Relaxed structures from a DFT study of SiMe3(NMe2) adsorbed on hydroxylated hexagonal La2O3(0001), with 10.0 OH per nm²

They can include metastable forms and reference structures, such as a clean host or a free molecule. Learned potentials proposed many of the starting structures, and made any amorphous part.

A slab (C5H27La36NO60Si), relaxed in r2SCAN+rVV10 with the first 45 atoms held:
130
Lattice="11.7859 0 0 -5.893 10.2069 0 0 0 33" pbc="T T F"
O 1.963 1.134 5
O 5.891 1.134 5
O 9.82 1.134 5
O -0.001 4.536 5
O 3.927 4.536 5
O 7.856 4.536 5
O -1.966 7.938 5
O 1.963 7.938 5
O 5.891 7.938 5
La -0.001 2.267 5.603
La 3.928 2.267 5.603
La 7.856 2.267 5.603
La -1.965 5.67 5.603
La 1.963 5.67 5.603
La 5.892 5.67 5.603
La -3.93 9.072 5.603
La -0.001 9.072 5.603
La 3.928 9.072 5.603
O 3.926 0 7.106
O 7.855 0 7.106
O 11.784 0 7.106
O 1.962 3.402 7.106
O 5.891 3.402 7.106
O 9.82 3.402 7.106
O -0.002 6.805 7.106
O 3.926 6.805 7.106
O 7.855 6.805 7.106
La 1.96 1.131 8.585
La 5.888 1.131 8.585
La 9.817 1.131 8.585
La -0.005 4.533 8.585
La 3.924 4.533 8.585
La 7.853 4.533 8.585
La -1.969 7.936 8.585
La 1.96 7.936 8.585
La 5.888 7.936 8.585
O -0.004 2.265 9.241
O 3.924 2.265 9.241
O 7.853 2.265 9.241
O -1.968 5.668 9.241
O 1.96 5.668 9.241
O 5.889 5.668 9.241
O -3.933 9.07 9.241
O -0.004 9.07 9.241
O 3.924 9.07 9.241
O 5.881 1.049 11.008
O 1.89 1.156 11.038
O 9.889 1.183 11.048
O 5.888 7.934 10.963
O 3.974 4.572 11.11
O 7.782 4.576 11.08
O -1.916 7.879 11.131
O 1.941 7.903 11.128
O -0.005 4.561 11.248
La 3.906 2.209 11.674
La 7.848 2.222 11.684
La 2.038 5.643 11.749
La 5.887 5.783 11.737
La -3.965 9.077 11.748
La 0.004 9.074 11.659
La 3.987 9.112 11.746
La 0.003 2.25 11.797
La -2.064 5.629 11.758
O 5.841 2.781 13.209
O 6.006 9.864 13.242
O 2.487 3.175 13.312
O 9.158 3.261 13.35
O -4.037 7.155 13.314
O 4.047 7.274 13.31
O 3.635 0.151 13.418
O 8.14 0.239 13.393
H 5.887 3.65 13.681
O 0.037 8.665 13.989
O -1.665 5.833 14.139
O 1.729 5.795 14.14
O 5.858 5.192 14.248
O -0.101 2.369 14.328
La 1.931 1.304 14.719
La 5.888 7.834 14.74
La 5.875 0.78 14.768
La 9.633 1.417 14.838
La 3.685 4.568 14.832
La 8.065 4.718 14.841
La -2.007 8.006 14.897
La 2.097 7.993 14.89
La 0.006 4.628 15.202
O 4.151 2.253 15.747
O 7.401 2.488 15.735
O 4.316 9.442 15.795
O -4.095 9.415 15.905
O 3.886 6.598 16.211
O -3.855 6.698 16.318
O 0.091 6.886 16.289
O 1.82 3.519 16.372
O -1.916 3.617 16.4
O 1.642 9.904 16.414
O -1.174 9.64 16.547
H 7.529 2.164 16.634
H 3.805 9.395 16.613
H 4.166 2.355 16.714
H -4.07 8.845 16.681
H -1.979 10.065 16.861
H 0.909 9.716 17.017
H -0.039 7.353 17.12
H 2.264 3.263 17.184
H 3.887 6.727 17.162
H 9.646 3.561 17.332
H 7.924 6.52 17.263
H 5.747 4.897 17.409
H 2.48 5.221 18.203
H 5.276 0.873 18.274
H 6.275 2.304 18.541
C 5.857 5.009 18.491
H 2.855 1.018 18.6
H 5.908 6.082 18.698
N 4.21 2.615 18.821
H 6.817 4.575 18.783
C 5.399 1.761 18.901
H 2.14 2.51 19.222
C 2.862 5.218 19.227
C 3.029 1.878 19.258
Si 4.438 4.241 19.439
H 3.045 6.258 19.517
H 5.602 1.426 19.93
H 2.067 4.848 19.878
H 3.129 1.487 20.283
C 4.885 4.213 21.259
H 5.808 3.658 21.44
H 5.033 5.227 21.641
H 4.096 3.752 21.859

A slab (C5H27La36NO60Si), relaxed in r2SCAN+rVV10 with the first 45 atoms held:
130
Lattice="11.7859 0 0 -5.893 10.2069 0 0 0 33" pbc="T T F"
O 1.963 1.134 5
O 5.891 1.134 5
O 9.82 1.134 5
O -0.001 4.536 5
O 3.927 4.536 5
O 7.856 4.536 5
O -1.966 7.938 5
O 1.963 7.938 5
O 5.891 7.938 5
La -0.001 2.267 5.603
La 3.928 2.267 5.603
La 7.856 2.267 5.603
La -1.965 5.67 5.603
La 1.963 5.67 5.603
La 5.892 5.67 5.603
La -3.93 9.072 5.603
La -0.001 9.072 5.603
La 3.928 9.072 5.603
O 3.926 0 7.106
O 7.855 0 7.106
O 11.784 0 7.106
O 1.962 3.402 7.106
O 5.891 3.402 7.106
O 9.82 3.402 7.106
O -0.002 6.805 7.106
O 3.926 6.805 7.106
O 7.855 6.805 7.106
La 1.96 1.131 8.585
La 5.888 1.131 8.585
La 9.817 1.131 8.585
La -0.005 4.533 8.585
La 3.924 4.533 8.585
La 7.853 4.533 8.585
La -1.969 7.936 8.585
La 1.96 7.936 8.585
La 5.888 7.936 8.585
O -0.004 2.265 9.241
O 3.924 2.265 9.241
O 7.853 2.265 9.241
O -1.968 5.668 9.241
O 1.96 5.668 9.241
O 5.889 5.668 9.241
O -3.933 9.07 9.241
O -0.004 9.07 9.241
O 3.924 9.07 9.241
O 5.88 1.046 11.011
O 1.893 1.162 11.042
O 9.892 1.18 11.046
O 5.882 7.94 10.96
O 3.973 4.567 11.108
O 7.777 4.568 11.079
O -1.913 7.88 11.119
O 1.944 7.904 11.132
O 0 4.563 11.258
La 3.909 2.213 11.679
La 7.851 2.219 11.685
La 5.89 5.787 11.738
La -3.96 9.072 11.74
La 0 9.071 11.661
La 3.986 9.113 11.743
La 0 2.254 11.795
La -2.071 5.632 11.752
La 2.045 5.643 11.754
O 5.85 2.765 13.22
O 2.496 3.171 13.338
O 9.178 3.256 13.339
O -4.052 7.123 13.264
O 4.048 7.298 13.317
O 6.047 9.868 13.259
O 3.635 0.121 13.415
O 8.15 0.239 13.401
H 5.874 3.641 13.682
O 0.052 8.659 13.995
O -1.666 5.849 14.122
O 1.746 5.792 14.148
O 5.837 5.182 14.244
O -0.099 2.367 14.331
La 1.918 1.272 14.695
La 5.907 7.827 14.739
La 5.898 0.763 14.771
La 8.058 4.717 14.817
La 9.636 1.418 14.853
La 3.684 4.555 14.88
La -2.003 8.007 14.908
La 2.117 7.989 14.885
La -0.001 4.632 15.17
O 4.15 2.219 15.728
O 7.406 2.489 15.735
O 4.351 9.448 15.807
O -4.084 9.42 15.929
O 3.891 6.606 16.221
O 7.909 6.685 16.235
O 0.041 6.869 16.299
O 1.841 3.542 16.412
O -1.901 3.612 16.387
O 1.678 9.894 16.409
H 3.821 9.396 16.613
O -1.124 9.63 16.577
H 4.031 2.228 16.682
H 7.513 2.207 16.65
H -4.059 8.872 16.719
H 0.94 9.746 17.019
H -1.891 10.07 16.956
H -0.048 7.412 17.089
H 7.922 6.625 17.209
H 3.901 6.74 17.171
H 9.614 3.593 17.307
H 1.901 3.46 17.367
H 5.924 5.09 17.369
H 5.527 8.162 18.172
C 5.844 4.82 18.426
H -1.922 5.693 18.532
H 6.42 3.907 18.593
H 4.796 4.58 18.631
H -2.336 8.103 18.601
H 8.624 4.585 19.146
N -3.726 6.609 19.112
H -3.913 8.704 19.129
C 5.379 7.766 19.181
C -2.717 5.574 19.279
H 4.316 7.536 19.294
C -3.16 7.935 19.306
Si 6.402 6.238 19.513
H 5.602 8.568 19.889
H -2.254 5.601 20.277
H -2.76 8.077 20.322
C 6.213 5.734 21.307
H 6.814 4.85 21.535
H 5.174 5.492 21.544
H 6.53 6.532 21.983

A slab (C5H27La36NO60Si), relaxed in r2SCAN+rVV10 with the first 45 atoms held:
130
Lattice="11.7859 0 0 -5.893 10.2069 0 0 0 33" pbc="T T F"
O 1.963 1.134 5
O 5.891 1.134 5
O 9.82 1.134 5
O -0.001 4.536 5
O 3.927 4.536 5
O 7.856 4.536 5
O -1.966 7.938 5
O 1.963 7.938 5
O 5.891 7.938 5
La -0.001 2.267 5.603
La 3.928 2.267 5.603
La 7.856 2.267 5.603
La -1.965 5.67 5.603
La 1.963 5.67 5.603
La 5.892 5.67 5.603
La -3.93 9.072 5.603
La -0.001 9.072 5.603
La 3.928 9.072 5.603
O 3.926 0 7.106
O 7.855 0 7.106
O 11.784 0 7.106
O 1.962 3.402 7.106
O 5.891 3.402 7.106
O 9.82 3.402 7.106
O -0.002 6.805 7.106
O 3.926 6.805 7.106
O 7.855 6.805 7.106
La 1.96 1.131 8.585
La 5.888 1.131 8.585
La 9.817 1.131 8.585
La -0.005 4.533 8.585
La 3.924 4.533 8.585
La 7.853 4.533 8.585
La -1.969 7.936 8.585
La 1.96 7.936 8.585
La 5.888 7.936 8.585
O -0.004 2.265 9.241
O 3.924 2.265 9.241
O 7.853 2.265 9.241
O -1.968 5.668 9.241
O 1.96 5.668 9.241
O 5.889 5.668 9.241
O -3.933 9.07 9.241
O -0.004 9.07 9.241
O 3.924 9.07 9.241
O 5.88 1.046 11.011
O 1.891 1.158 11.04
O 9.889 1.184 11.045
O 5.886 7.938 10.96
O 3.975 4.565 11.109
O 7.779 4.574 11.082
O -1.915 7.877 11.125
O 1.942 7.905 11.129
O -0.002 4.562 11.254
La 3.907 2.209 11.677
La 7.85 2.221 11.687
La 2.045 5.644 11.75
La 5.884 5.787 11.737
La -3.964 9.074 11.743
La 0.001 9.07 11.661
La 3.987 9.115 11.744
La 0 2.251 11.798
La -2.066 5.628 11.753
O 5.841 2.762 13.219
O 6.028 9.874 13.249
O 2.485 3.165 13.325
O 9.17 3.263 13.346
O -4.041 7.147 13.307
O 4.054 7.284 13.296
O 3.63 0.113 13.416
O 8.146 0.248 13.399
H 5.883 3.638 13.681
O 0.047 8.658 13.995
O 1.741 5.785 14.135
O -1.665 5.852 14.132
O 5.852 5.182 14.238
O -0.106 2.37 14.335
La 1.913 1.279 14.696
La 5.888 7.823 14.746
La 5.902 0.762 14.77
La 8.065 4.72 14.824
La 9.629 1.417 14.86
La 3.692 4.555 14.861
La -2.015 8.021 14.889
La 2.116 7.975 14.892
La 0.001 4.635 15.177
O 4.156 2.218 15.724
O 7.405 2.496 15.731
O 4.366 9.46 15.824
O -4.082 9.402 15.899
O 3.905 6.605 16.166
O -3.85 6.675 16.301
O 0.149 6.862 16.316
O 1.847 3.515 16.397
O -1.905 3.625 16.401
O 1.684 9.901 16.401
H 3.822 9.385 16.619
O -1.109 9.607 16.572
H 3.989 2.231 16.671
H 7.5 2.244 16.656
H -4.065 8.911 16.725
H 0.94 9.75 17.002
H -1.851 10.041 17.002
H 3.866 6.676 17.138
H -0.051 7.433 17.065
H 9.623 3.596 17.326
H 7.94 6.58 17.256
H 1.888 3.458 17.354
H 5.838 5.151 17.439
H 6.022 8.317 18.111
H 1.877 5.749 18.404
C 5.92 4.944 18.51
H 2.221 8.144 18.5
H 5.379 4.019 18.726
H 6.973 4.753 18.738
H 3.135 4.655 19.003
N 3.637 6.694 19.053
C 6.259 7.946 19.112
H 3.747 8.796 19.09
C 2.657 5.625 19.165
H -4.451 7.752 19.161
C 3.019 7.998 19.238
Si 5.29 6.397 19.512
H 6.05 8.75 19.821
H 2.173 5.604 20.153
H 2.575 8.116 20.238
C 5.468 5.998 21.334
H 4.908 5.098 21.6
H 6.513 5.823 21.604
H 5.098 6.815 21.957

A slab (C5H27La36NO60Si), relaxed in r2SCAN+rVV10 with the first 45 atoms held:
130
Lattice="11.7859 0 0 -5.893 10.2069 0 0 0 33" pbc="T T F"
O 1.963 1.134 5
O 5.891 1.134 5
O 9.82 1.134 5
O -0.001 4.536 5
O 3.927 4.536 5
O 7.856 4.536 5
O -1.966 7.938 5
O 1.963 7.938 5
O 5.891 7.938 5
La -0.001 2.267 5.603
La 3.928 2.267 5.603
La 7.856 2.267 5.603
La -1.965 5.67 5.603
La 1.963 5.67 5.603
La 5.892 5.67 5.603
La -3.93 9.072 5.603
La -0.001 9.072 5.603
La 3.928 9.072 5.603
O 3.926 0 7.106
O 7.855 0 7.106
O 11.784 0 7.106
O 1.962 3.402 7.106
O 5.891 3.402 7.106
O 9.82 3.402 7.106
O -0.002 6.805 7.106
O 3.926 6.805 7.106
O 7.855 6.805 7.106
La 1.96 1.131 8.585
La 5.888 1.131 8.585
La 9.817 1.131 8.585
La -0.005 4.533 8.585
La 3.924 4.533 8.585
La 7.853 4.533 8.585
La -1.969 7.936 8.585
La 1.96 7.936 8.585
La 5.888 7.936 8.585
O -0.004 2.265 9.241
O 3.924 2.265 9.241
O 7.853 2.265 9.241
O -1.968 5.668 9.241
O 1.96 5.668 9.241
O 5.889 5.668 9.241
O -3.933 9.07 9.241
O -0.004 9.07 9.241
O 3.924 9.07 9.241
O 5.883 1.046 11.011
O 1.89 1.161 11.039
O 9.888 1.18 11.047
O 5.89 7.935 10.963
O 3.981 4.571 11.103
O 7.785 4.578 11.084
O -1.923 7.88 11.127
O 1.937 7.899 11.132
O -0.009 4.563 11.243
La 3.91 2.212 11.674
La 7.851 2.222 11.681
La 2.041 5.635 11.748
La 5.887 5.784 11.738
La -3.968 9.083 11.75
La -0.001 9.069 11.657
La 3.985 9.108 11.744
La 0.001 2.254 11.793
La -2.063 5.631 11.763
O 5.855 2.778 13.209
O 5.979 9.877 13.243
O 2.495 3.196 13.305
O 9.177 3.256 13.339
O -4.038 7.183 13.329
O 4.054 7.256 13.308
O 3.625 0.153 13.413
O 8.144 0.215 13.389
H 5.889 3.648 13.681
O 0.014 8.664 13.99
O 1.713 5.806 14.128
O 5.87 5.191 14.25
O -1.685 5.838 14.154
O -0.075 2.388 14.326
La 1.948 1.322 14.714
La 5.89 7.834 14.748
La 5.891 0.766 14.756
La 9.671 1.401 14.813
La 3.689 4.597 14.833
La 8.071 4.695 14.85
La -2.027 8.014 14.917
La 2.092 8.001 14.868
La 0.003 4.641 15.207
O 4.177 2.272 15.689
O 7.453 2.433 15.716
O 4.323 9.442 15.809
O -4.108 9.409 15.881
O 3.85 6.612 16.207
O 7.91 6.66 16.331
O 0.095 6.89 16.3
O 1.851 3.519 16.374
O -1.901 3.603 16.398
O 1.64 9.877 16.415
H 7.578 2.08 16.605
H 3.998 2.35 16.63
H 3.791 9.391 16.613
O -1.157 9.667 16.56
H -4.109 8.96 16.731
H 0.89 9.71 17.004
H -1.9 10.108 16.981
H -0.03 7.384 17.116
H 5.983 3.608 17.237
H 3.737 6.706 17.155
H 9.638 3.525 17.323
H 2.22 3.579 17.26
H 7.98 6.582 17.287
H 5.805 5.317 17.636
C 5.796 4.311 18.058
H 1.843 5.837 18.193
H 4.744 1.946 18.359
H 4.847 7.255 18.604
N 4.507 4.022 18.675
H 6.642 4.223 18.764
C 4.442 2.645 19.148
C 1.969 5.472 19.216
H 1.409 4.535 19.294
H 3.424 2.387 19.454
C 4.716 6.835 19.604
Si 3.755 5.229 19.703
H 1.487 6.189 19.888
H 5.109 2.451 20.003
H 5.715 6.698 20.026
H 4.207 7.591 20.209
C 3.803 4.675 21.494
H 3.212 3.773 21.666
H 4.824 4.472 21.825
H 3.397 5.458 22.14
